Relaxed structures from a DFT study of the reaction RuCp2 → C10H9Ru* + H* (dissociative adsorption) on Ru(0001), with a quarter layer of O in hcp hollows (2×2)

They can include metastable forms and reference structures, such as a clean host or a free molecule. Learned potentials proposed many of the starting structures, and made any amorphous part.

A slab (C10H10O4Ru65), relaxed in r2SCAN+rVV10 with the first 32 atoms held:
89
Lattice="10.788 0 0 -5.394 9.3427 0 0 0 27.5" pbc="T T F"
Ru 0 1.557 6
Ru 2.697 1.557 6
Ru 5.394 1.557 6
Ru 8.091 1.557 6
Ru -1.348 3.893 6
Ru 1.349 3.893 6
Ru 4.046 3.893 6
Ru 6.743 3.893 6
Ru -2.697 6.229 6
Ru 0 6.229 6
Ru 2.697 6.229 6
Ru 5.394 6.229 6
Ru -4.045 8.564 6
Ru -1.348 8.564 6
Ru 1.349 8.564 6
Ru 4.046 8.564 6
Ru 1.349 0.779 8.126
Ru 4.045 0.779 8.126
Ru 6.743 0.779 8.126
Ru 9.44 0.779 8.126
Ru 0 3.114 8.126
Ru 2.697 3.114 8.126
Ru 5.394 3.114 8.126
Ru 8.091 3.114 8.126
Ru -1.348 5.45 8.126
Ru 1.349 5.45 8.126
Ru 4.046 5.45 8.126
Ru 6.743 5.45 8.126
Ru -2.697 7.786 8.126
Ru 0 7.786 8.126
Ru 2.697 7.786 8.126
Ru 5.394 7.786 8.126
Ru -0.005 1.559 10.22
Ru 5.389 1.559 10.216
Ru -2.703 6.232 10.218
Ru 2.693 6.232 10.218
Ru 2.693 1.53 10.28
Ru 8.087 1.53 10.28
Ru -1.326 3.91 10.275
Ru 1.322 3.909 10.275
Ru 4.068 3.91 10.277
Ru 6.716 3.908 10.276
Ru -0.004 6.2 10.275
Ru 5.39 6.201 10.276
Ru -4.027 8.582 10.277
Ru -1.373 8.581 10.275
Ru 1.368 8.583 10.276
Ru 4.022 8.581 10.278
Ru 2.695 3.117 12.274
Ru 8.087 3.117 12.274
Ru -0.003 7.786 12.272
Ru 5.39 7.796 12.324
Ru 1.432 0.746 12.368
Ru 3.964 0.734 12.372
Ru 6.816 0.735 12.373
Ru 9.348 0.745 12.37
Ru -0.004 3.212 12.369
Ru 5.391 3.204 12.372
Ru -1.273 5.407 12.371
Ru 1.264 5.405 12.371
Ru 4.112 5.391 12.364
Ru 6.67 5.39 12.364
Ru -2.686 7.874 12.356
Ru 2.68 7.875 12.357
O -0.005 1.568 13.493
O 5.389 1.56 13.51
O -2.701 6.227 13.507
O 2.692 6.225 13.505
H 5.434 6.965 14.095
C 5.401 7.926 14.697
H 3.207 8.046 15.196
H -3.203 8.251 15.151
C -4.234 8.391 15.435
H 5.606 4.275 15.527
C 4.226 8.284 15.46
C 5.586 4.79 16.479
Ru 5.469 6.965 16.641
C 4.656 9.008 16.604
C -4.705 9.074 16.589
H 3.397 4.93 16.919
H 7.753 5.168 16.883
C 4.413 5.144 17.212
C 6.724 5.27 17.194
H 1.308 0.215 17.329
H 9.405 0.09 17.358
C 4.827 5.842 18.389
C 6.256 5.92 18.378
H 6.872 6.385 19.132
H 4.177 6.236 19.154

A slab (C10H10O4Ru65), relaxed in r2SCAN+rVV10 with the first 32 atoms held:
89
Lattice="10.788 0 0 -5.394 9.3427 0 0 0 27.5" pbc="T T F"
Ru 0 1.557 6
Ru 2.697 1.557 6
Ru 5.394 1.557 6
Ru 8.091 1.557 6
Ru -1.348 3.893 6
Ru 1.349 3.893 6
Ru 4.046 3.893 6
Ru 6.743 3.893 6
Ru -2.697 6.229 6
Ru 0 6.229 6
Ru 2.697 6.229 6
Ru 5.394 6.229 6
Ru -4.045 8.564 6
Ru -1.348 8.564 6
Ru 1.349 8.564 6
Ru 4.046 8.564 6
Ru 1.349 0.779 8.126
Ru 4.045 0.779 8.126
Ru 6.743 0.779 8.126
Ru 9.44 0.779 8.126
Ru 0 3.114 8.126
Ru 2.697 3.114 8.126
Ru 5.394 3.114 8.126
Ru 8.091 3.114 8.126
Ru -1.348 5.45 8.126
Ru 1.349 5.45 8.126
Ru 4.046 5.45 8.126
Ru 6.743 5.45 8.126
Ru -2.697 7.786 8.126
Ru 0 7.786 8.126
Ru 2.697 7.786 8.126
Ru 5.394 7.786 8.126
Ru -0.003 1.561 10.22
Ru 5.388 1.56 10.218
Ru -2.701 6.232 10.216
Ru 2.692 6.23 10.218
Ru 2.691 1.533 10.277
Ru 8.087 1.529 10.275
Ru -1.327 3.91 10.28
Ru 1.322 3.905 10.277
Ru 4.068 3.909 10.276
Ru 6.716 3.908 10.276
Ru -0.006 6.202 10.276
Ru 5.391 6.201 10.277
Ru -4.024 8.581 10.28
Ru -1.375 8.577 10.275
Ru 1.371 8.581 10.275
Ru 4.018 8.579 10.275
Ru 2.685 3.113 12.325
Ru 8.086 3.116 12.274
Ru -0.002 7.787 12.272
Ru 5.39 7.785 12.274
Ru 1.419 0.723 12.369
Ru 3.975 0.725 12.356
Ru 6.819 0.734 12.371
Ru 9.354 0.732 12.369
Ru -0.017 3.21 12.37
Ru 5.41 3.207 12.364
Ru -1.273 5.408 12.373
Ru 1.263 5.421 12.357
Ru 4.13 5.422 12.364
Ru 6.664 5.408 12.371
Ru -2.699 7.879 12.372
Ru 2.693 7.88 12.371
O -0.011 1.555 13.493
O 5.396 1.562 13.506
O -2.701 6.232 13.511
O 2.697 6.233 13.507
H 3.408 3.526 14.085
C 2.574 3.038 14.686
H 3.48 1.025 15.147
H 1.296 4.826 15.187
C 2.81 1.822 15.432
C 1.649 3.842 15.454
H 5.767 4.864 15.481
C 5.332 4.596 16.435
C 1.991 1.859 16.594
C 1.281 3.097 16.607
Ru 3.444 3.512 16.619
H 6.197 2.569 16.818
H 4.037 6.358 16.902
C 5.557 3.376 17.141
C 4.41 5.386 17.185
H 1.923 1.082 17.339
H 0.582 3.417 17.364
C 4.773 3.412 18.336
C 4.064 4.654 18.363
H 4.727 2.639 19.087
H 3.39 4.982 19.139

A slab (C10H10O4Ru65), relaxed in r2SCAN+rVV10 with the first 32 atoms held:
89
Lattice="10.788 0 0 -5.394 9.3427 0 0 0 27.5" pbc="T T F"
Ru 0 1.557 6
Ru 2.697 1.557 6
Ru 5.394 1.557 6
Ru 8.091 1.557 6
Ru -1.348 3.893 6
Ru 1.349 3.893 6
Ru 4.046 3.893 6
Ru 6.743 3.893 6
Ru -2.697 6.229 6
Ru 0 6.229 6
Ru 2.697 6.229 6
Ru 5.394 6.229 6
Ru -4.045 8.564 6
Ru -1.348 8.564 6
Ru 1.349 8.564 6
Ru 4.046 8.564 6
Ru 1.349 0.779 8.126
Ru 4.045 0.779 8.126
Ru 6.743 0.779 8.126
Ru 9.44 0.779 8.126
Ru 0 3.114 8.126
Ru 2.697 3.114 8.126
Ru 5.394 3.114 8.126
Ru 8.091 3.114 8.126
Ru -1.348 5.45 8.126
Ru 1.349 5.45 8.126
Ru 4.046 5.45 8.126
Ru 6.743 5.45 8.126
Ru -2.697 7.786 8.126
Ru 0 7.786 8.126
Ru 2.697 7.786 8.126
Ru 5.394 7.786 8.126
Ru -0.006 1.558 10.218
Ru 5.389 1.56 10.216
Ru -2.704 6.232 10.216
Ru 2.693 6.233 10.218
Ru 2.693 1.528 10.277
Ru 8.088 1.526 10.279
Ru -1.328 3.91 10.269
Ru 1.322 3.908 10.27
Ru 4.069 3.91 10.277
Ru 6.714 3.908 10.277
Ru -0.005 6.202 10.269
Ru 5.39 6.209 10.29
Ru -4.031 8.578 10.29
Ru -1.375 8.581 10.277
Ru 1.373 8.582 10.279
Ru 4.026 8.575 10.295
Ru 2.693 3.116 12.27
Ru 8.088 3.116 12.271
Ru -0.003 7.787 12.271
Ru 5.398 7.784 12.336
Ru 1.429 0.747 12.365
Ru 3.964 0.735 12.374
Ru 6.816 0.736 12.374
Ru 9.35 0.741 12.374
Ru -0.006 3.218 12.356
Ru 5.391 3.207 12.374
Ru -1.275 5.407 12.362
Ru 1.255 5.403 12.356
Ru 4.113 5.396 12.365
Ru 6.664 5.395 12.365
Ru -2.688 7.881 12.364
Ru 2.685 7.881 12.373
O -0.006 1.591 13.482
O 5.388 1.56 13.508
O -2.693 6.226 13.501
O 2.663 6.216 13.482
H -4.107 7.126 14.873
C 5.758 7.618 15.142
H 4.317 5.906 15.345
H 0.988 0.414 15.424
C 4.524 6.956 15.476
C -5.167 8.999 15.521
C 3.615 7.938 15.966
C 4.291 9.197 15.993
H 9.263 0.796 16.31
H 2.592 7.76 16.257
Ru 5.344 7.792 17.298
H 6.793 5.451 18.26
H -2.707 7.821 18.304
C 6.383 6.389 18.602
C -3.722 7.646 18.626
C 5.064 6.595 19.102
C -4.62 8.626 19.139
H 4.299 5.841 19.204
H 0.988 0.333 19.274
C 4.926 7.98 19.425
H 4.041 8.453 19.821

A slab (C10H10O4Ru65), relaxed in r2SCAN+rVV10 with the first 32 atoms held:
89
Lattice="10.788 0 0 -5.394 9.3427 0 0 0 27.5" pbc="T T F"
Ru 0 1.557 6
Ru 2.697 1.557 6
Ru 5.394 1.557 6
Ru 8.091 1.557 6
Ru -1.348 3.893 6
Ru 1.348 3.893 6
Ru 4.045 3.893 6
Ru 6.743 3.893 6
Ru -2.697 6.228 6
Ru 0 6.228 6
Ru 2.697 6.228 6
Ru 5.394 6.228 6
Ru -4.045 8.564 6
Ru -1.348 8.564 6
Ru 1.348 8.564 6
Ru 4.045 8.564 6
Ru 1.348 0.779 8.126
Ru 4.045 0.779 8.126
Ru 6.743 0.779 8.126
Ru 9.44 0.779 8.126
Ru 0 3.114 8.126
Ru 2.697 3.114 8.126
Ru 5.394 3.114 8.126
Ru 8.091 3.114 8.126
Ru -1.348 5.45 8.126
Ru 1.348 5.45 8.126
Ru 4.045 5.45 8.126
Ru 6.743 5.45 8.126
Ru -2.697 7.786 8.126
Ru 0 7.786 8.126
Ru 2.697 7.786 8.126
Ru 5.394 7.786 8.126
Ru -0.005 1.56 10.218
Ru 5.388 1.561 10.216
Ru -2.703 6.232 10.221
Ru 2.693 6.232 10.217
Ru 2.696 1.531 10.276
Ru 8.087 1.53 10.277
Ru -1.325 3.91 10.275
Ru 1.322 3.908 10.275
Ru 4.068 3.907 10.276
Ru 6.717 3.909 10.279
Ru -0.003 6.2 10.275
Ru 5.394 6.204 10.277
Ru -4.024 8.577 10.277
Ru -1.375 8.579 10.279
Ru 1.37 8.582 10.277
Ru 4.018 8.58 10.276
Ru 2.693 3.117 12.272
Ru 8.089 3.114 12.274
Ru -0.001 7.788 12.273
Ru 5.397 7.784 12.324
Ru 3.963 0.736 12.373
Ru 6.814 0.737 12.372
Ru 1.427 0.75 12.356
Ru 9.348 0.751 12.364
Ru -0.003 3.209 12.371
Ru 5.39 3.208 12.372
Ru -1.27 5.405 12.369
Ru 1.265 5.405 12.371
Ru 4.11 5.396 12.356
Ru 6.665 5.393 12.369
Ru -2.686 7.881 12.37
Ru 2.675 7.879 12.365
O -0.009 1.562 13.507
O 5.39 1.56 13.511
O -2.694 6.227 13.493
O 2.688 6.233 13.507
H 4.684 8.201 14.089
C 5.518 7.714 14.689
H 1.416 0.154 15.173
H 4.606 5.707 15.162
C 5.284 6.5 15.439
C -4.332 8.514 15.445
H 7.781 0.281 15.514
C 2.813 9.33 16.464
C 6.115 6.535 16.592
C -3.955 7.769 16.595
Ru 4.675 8.198 16.631
H 1.902 7.315 16.81
H 9.544 1.708 16.964
C 2.559 8.102 17.148
C 9.145 0.741 17.23
H 6.187 5.759 17.337
H -3.247 8.087 17.345
C 3.341 8.098 18.345
C 4.079 9.323 18.394
H 3.367 7.312 19.083
H 10.154 0.279 19.176

A slab (C10H10O4Ru65), relaxed in r2SCAN+rVV10 with the first 32 atoms held:
89
Lattice="10.788 0 0 -5.394 9.3427 0 0 0 27.5" pbc="T T F"
Ru 0 1.557 6
Ru 2.697 1.557 6
Ru 5.394 1.557 6
Ru 8.091 1.557 6
Ru -1.348 3.893 6
Ru 1.349 3.893 6
Ru 4.046 3.893 6
Ru 6.743 3.893 6
Ru -2.697 6.229 6
Ru 0 6.229 6
Ru 2.697 6.229 6
Ru 5.394 6.229 6
Ru -4.045 8.564 6
Ru -1.348 8.564 6
Ru 1.349 8.564 6
Ru 4.046 8.564 6
Ru 1.349 0.779 8.126
Ru 4.045 0.779 8.126
Ru 6.743 0.779 8.126
Ru 9.44 0.779 8.126
Ru 0 3.114 8.126
Ru 2.697 3.114 8.126
Ru 5.394 3.114 8.126
Ru 8.091 3.114 8.126
Ru -1.348 5.45 8.126
Ru 1.349 5.45 8.126
Ru 4.046 5.45 8.126
Ru 6.743 5.45 8.126
Ru -2.697 7.786 8.126
Ru 0 7.786 8.126
Ru 2.697 7.786 8.126
Ru 5.394 7.786 8.126
Ru -0.002 1.56 10.235
Ru 5.377 1.559 10.22
Ru -2.697 6.229 10.213
Ru 2.69 6.233 10.213
Ru 2.687 1.534 10.269
Ru 8.084 1.528 10.269
Ru -1.326 3.907 10.263
Ru 1.324 3.909 10.263
Ru 4.066 3.913 10.269
Ru 6.709 3.9 10.263
Ru -0.002 6.203 10.258
Ru 5.39 6.21 10.275
Ru -4.007 8.573 10.278
Ru -1.373 8.563 10.264
Ru 1.373 8.581 10.267
Ru 4.022 8.576 10.279
Ru 2.693 3.12 12.265
Ru 8.085 3.116 12.261
Ru 6.66 5.379 12.345
Ru 0.012 7.772 12.286
Ru 5.397 7.801 12.303
Ru 6.811 0.735 12.37
Ru 9.329 0.738 12.353
Ru 1.41 0.77 12.42
Ru 4.005 0.784 12.36
Ru -0.007 3.232 12.354
Ru 5.384 3.213 12.369
Ru -1.279 5.402 12.355
Ru 1.265 5.415 12.365
Ru 4.109 5.405 12.356
Ru 2.678 7.878 12.365
Ru -2.72 7.851 12.528
H -1.242 8.499 13.405
O -0.103 1.627 13.477
O 5.423 1.607 13.529
O -2.718 6.052 13.534
O 2.698 6.235 13.511
C -3.787 8.572 14.15
H 5.424 6.941 14.501
C 5.824 7.924 14.755
H 2.739 1.043 14.937
C 1.9 0.37 15.037
H -0.88 6.526 15.446
C 5.412 8.68 15.895
C 0.912 0.429 16.062
H 7.806 5.012 16.143
Ru -3.335 7.904 16.188
C -1.519 6.691 16.301
H 4.571 8.444 16.53
C -2.638 5.888 16.671
H 0.86 1.176 16.839
C -1.423 7.775 17.226
H -0.682 8.559 17.206
C -3.238 6.472 17.827
C -2.488 7.642 18.169
H 6.681 6.101 18.348
H -2.692 8.307 18.994

A slab (C10H10O4Ru65), relaxed in r2SCAN+rVV10 with the first 32 atoms held:
89
Lattice="10.788 0 0 -5.394 9.3427 0 0 0 27.5" pbc="T T F"
Ru 0 1.557 6
Ru 2.697 1.557 6
Ru 5.394 1.557 6
Ru 8.091 1.557 6
Ru -1.348 3.893 6
Ru 1.349 3.893 6
Ru 4.046 3.893 6
Ru 6.743 3.893 6
Ru -2.697 6.229 6
Ru 0 6.229 6
Ru 2.697 6.229 6
Ru 5.394 6.229 6
Ru -4.045 8.564 6
Ru -1.348 8.564 6
Ru 1.349 8.564 6
Ru 4.046 8.564 6
Ru 1.349 0.779 8.126
Ru 4.045 0.779 8.126
Ru 6.743 0.779 8.126
Ru 9.44 0.779 8.126
Ru 0 3.114 8.126
Ru 2.697 3.114 8.126
Ru 5.394 3.114 8.126
Ru 8.091 3.114 8.126
Ru -1.348 5.45 8.126
Ru 1.349 5.45 8.126
Ru 4.046 5.45 8.126
Ru 6.743 5.45 8.126
Ru -2.697 7.786 8.126
Ru 0 7.786 8.126
Ru 2.697 7.786 8.126
Ru 5.394 7.786 8.126
Ru 0.008 1.558 10.221
Ru 5.387 1.559 10.234
Ru -2.705 6.228 10.214
Ru 2.695 6.233 10.214
Ru 2.7 1.534 10.268
Ru 8.092 1.529 10.269
Ru -1.319 3.901 10.263
Ru 1.324 3.911 10.268
Ru 4.066 3.911 10.263
Ru 6.715 3.906 10.263
Ru -0.002 6.21 10.275
Ru 5.39 6.203 10.258
Ru -4.025 8.565 10.263
Ru -1.39 8.571 10.279
Ru 1.368 8.577 10.279
Ru 4.017 8.579 10.267
Ru 2.696 3.12 12.264
Ru 8.092 3.116 12.261
Ru -1.272 5.379 12.345
Ru -0.008 7.802 12.304
Ru 5.377 7.771 12.286
Ru 6.848 0.738 12.354
Ru 9.366 0.734 12.369
Ru 1.384 0.785 12.361
Ru 3.98 0.77 12.419
Ru 0.005 3.215 12.369
Ru 5.397 3.231 12.354
Ru 1.28 5.404 12.355
Ru 4.124 5.415 12.365
Ru 6.667 5.402 12.355
Ru 2.712 7.877 12.365
Ru -2.676 7.852 12.527
H -4.159 8.506 13.402
O -0.037 1.608 13.529
O 5.491 1.627 13.476
O -2.683 6.053 13.534
O 2.689 6.233 13.512
C -1.61 8.57 14.151
H -0.042 6.931 14.504
C -0.436 7.915 14.757
H 2.664 1.05 14.935
C 3.498 0.37 15.037
H 6.265 6.535 15.447
C -0.02 8.671 15.897
C 4.487 0.426 16.061
H -2.429 5.017 16.165
Ru -2.065 7.909 16.189
C 6.902 6.704 16.305
H 0.82 8.432 16.531
C -2.772 5.899 16.685
H 4.544 1.175 16.836
C -3.982 7.795 17.22
H -4.72 8.581 17.192
C -2.175 6.489 17.839
C -2.922 7.664 18.169
H -1.31 6.118 18.367
H -2.72 8.334 18.991

A slab (C10H10O4Ru65), relaxed in r2SCAN+rVV10 with the first 32 atoms held:
89
Lattice="10.788 0 0 -5.394 9.3427 0 0 0 27.5" pbc="T T F"
Ru 0 1.557 6
Ru 2.697 1.557 6
Ru 5.394 1.557 6
Ru 8.091 1.557 6
Ru -1.348 3.893 6
Ru 1.349 3.893 6
Ru 4.046 3.893 6
Ru 6.743 3.893 6
Ru -2.697 6.229 6
Ru 0 6.229 6
Ru 2.697 6.229 6
Ru 5.394 6.229 6
Ru -4.045 8.564 6
Ru -1.348 8.564 6
Ru 1.349 8.564 6
Ru 4.046 8.564 6
Ru 1.349 0.779 8.126
Ru 4.045 0.779 8.126
Ru 6.743 0.779 8.126
Ru 9.44 0.779 8.126
Ru 0 3.114 8.126
Ru 2.697 3.114 8.126
Ru 5.394 3.114 8.126
Ru 8.091 3.114 8.126
Ru -1.348 5.45 8.126
Ru 1.349 5.45 8.126
Ru 4.046 5.45 8.126
Ru 6.743 5.45 8.126
Ru -2.697 7.786 8.126
Ru 0 7.786 8.126
Ru 2.697 7.786 8.126
Ru 5.394 7.786 8.126
Ru -0.004 1.558 10.222
Ru 5.39 1.56 10.217
Ru -2.702 6.235 10.217
Ru 2.693 6.235 10.217
Ru 2.691 1.535 10.28
Ru 8.09 1.534 10.28
Ru -1.328 3.912 10.268
Ru 1.324 3.911 10.268
Ru 4.063 3.911 10.269
Ru 6.721 3.91 10.268
Ru -0.003 6.206 10.266
Ru 5.393 6.198 10.259
Ru -4.039 8.573 10.282
Ru -1.373 8.586 10.273
Ru 1.368 8.588 10.273
Ru 4.034 8.573 10.283
Ru 2.7 3.125 12.271
Ru 8.082 3.125 12.271
Ru -0.003 7.791 12.268
Ru 1.434 0.746 12.376
Ru 3.965 0.739 12.367
Ru 6.816 0.739 12.367
Ru 9.348 0.747 12.379
Ru -0.003 3.229 12.352
Ru 5.391 3.198 12.359
Ru -1.269 5.412 12.36
Ru 1.262 5.412 12.36
Ru 4.085 5.389 12.384
Ru 6.698 5.388 12.386
Ru 5.388 7.827 12.394
Ru -2.681 7.873 12.358
Ru 2.674 7.874 12.357
H 5.395 6.282 13.357
O -0.003 1.624 13.472
O 5.389 1.563 13.505
O -2.651 6.231 13.514
O 2.643 6.232 13.512
C 5.374 8.32 14.414
H -3.23 8.403 14.979
H 3.188 8.482 14.959
H 4.193 4.479 15.118
C -4.265 8.543 15.261
C 4.225 8.584 15.251
H 6.873 4.592 15.415
C 4.721 4.87 15.977
C 6.14 4.927 16.134
Ru 5.341 6.974 16.194
C -4.7 8.987 16.546
C 4.663 9.013 16.539
C 4.119 5.425 17.143
H 3.06 5.526 17.321
C 6.418 5.511 17.405
H -4.06 9.247 17.376
H 4.025 9.297 17.363
H 7.398 5.692 17.819
C 5.169 5.823 18.028
H 5.041 6.283 18.996

A slab (C10H10O4Ru65), relaxed in r2SCAN+rVV10 with the first 32 atoms held:
89
Lattice="10.788 0 0 -5.394 9.3427 0 0 0 27.5" pbc="T T F"
Ru 0 1.557 6
Ru 2.697 1.557 6
Ru 5.394 1.557 6
Ru 8.091 1.557 6
Ru -1.348 3.893 6
Ru 1.348 3.893 6
Ru 4.045 3.893 6
Ru 6.743 3.893 6
Ru -2.697 6.228 6
Ru 0 6.228 6
Ru 2.697 6.228 6
Ru 5.394 6.228 6
Ru -4.045 8.564 6
Ru -1.348 8.564 6
Ru 1.348 8.564 6
Ru 4.045 8.564 6
Ru 1.348 0.779 8.126
Ru 4.045 0.779 8.126
Ru 6.743 0.779 8.126
Ru 9.44 0.779 8.126
Ru 0 3.114 8.126
Ru 2.697 3.114 8.126
Ru 5.394 3.114 8.126
Ru 8.091 3.114 8.126
Ru -1.348 5.45 8.126
Ru 1.348 5.45 8.126
Ru 4.045 5.45 8.126
Ru 6.743 5.45 8.126
Ru -2.697 7.786 8.126
Ru 0 7.786 8.126
Ru 2.697 7.786 8.126
Ru 5.394 7.786 8.126
Ru 0.002 1.557 10.218
Ru 5.388 1.56 10.216
Ru -1.326 3.885 10.24
Ru 6.713 3.896 10.237
Ru -2.704 6.245 10.238
Ru 2.691 6.226 10.216
Ru 2.687 1.535 10.269
Ru 8.089 1.532 10.291
Ru 1.324 3.912 10.275
Ru 4.062 3.918 10.271
Ru 0.011 6.222 10.264
Ru 5.38 6.218 10.264
Ru -4.029 8.576 10.28
Ru -1.36 8.566 10.276
Ru 1.362 8.569 10.28
Ru 4.028 8.573 10.295
Ru 3.968 0.781 12.333
Ru 2.691 3.123 12.272
Ru 8.081 3.142 12.261
Ru 5.369 3.208 12.338
Ru -1.369 5.391 12.281
Ru 6.754 5.399 12.294
Ru -0.076 7.776 12.348
Ru 5.435 7.766 12.321
Ru 6.82 0.729 12.376
Ru 9.356 0.735 12.374
Ru 1.424 0.763 12.356
Ru 0.023 3.187 12.354
Ru 1.274 5.394 12.365
Ru 4.111 5.392 12.356
Ru -2.688 7.847 12.39
Ru 2.681 7.868 12.38
O -0.007 1.557 13.517
O 5.413 1.604 13.485
O 2.694 6.227 13.508
O 8.051 4.684 13.846
H 4.893 7.821 14.114
C -0.839 7.778 14.288
H -2.767 5.209 14.669
H 4.228 0.592 14.907
H -0.681 5.606 14.861
C 5.713 7.698 14.876
H 5.767 5.485 15.184
C -0.887 6.623 15.167
C -1.11 8.896 15.183
H 0.536 0.489 15.495
Ru -2.866 7.622 15.471
C 5.982 6.473 15.565
C -4.735 8.787 15.738
C -1.061 7.027 16.518
C -1.184 8.446 16.528
C 6.462 6.805 16.862
C -4.291 8.232 16.971
H -1.079 6.374 17.378
H -1.325 9.072 17.397
H 6.738 6.1 17.632
H -3.976 8.794 17.837
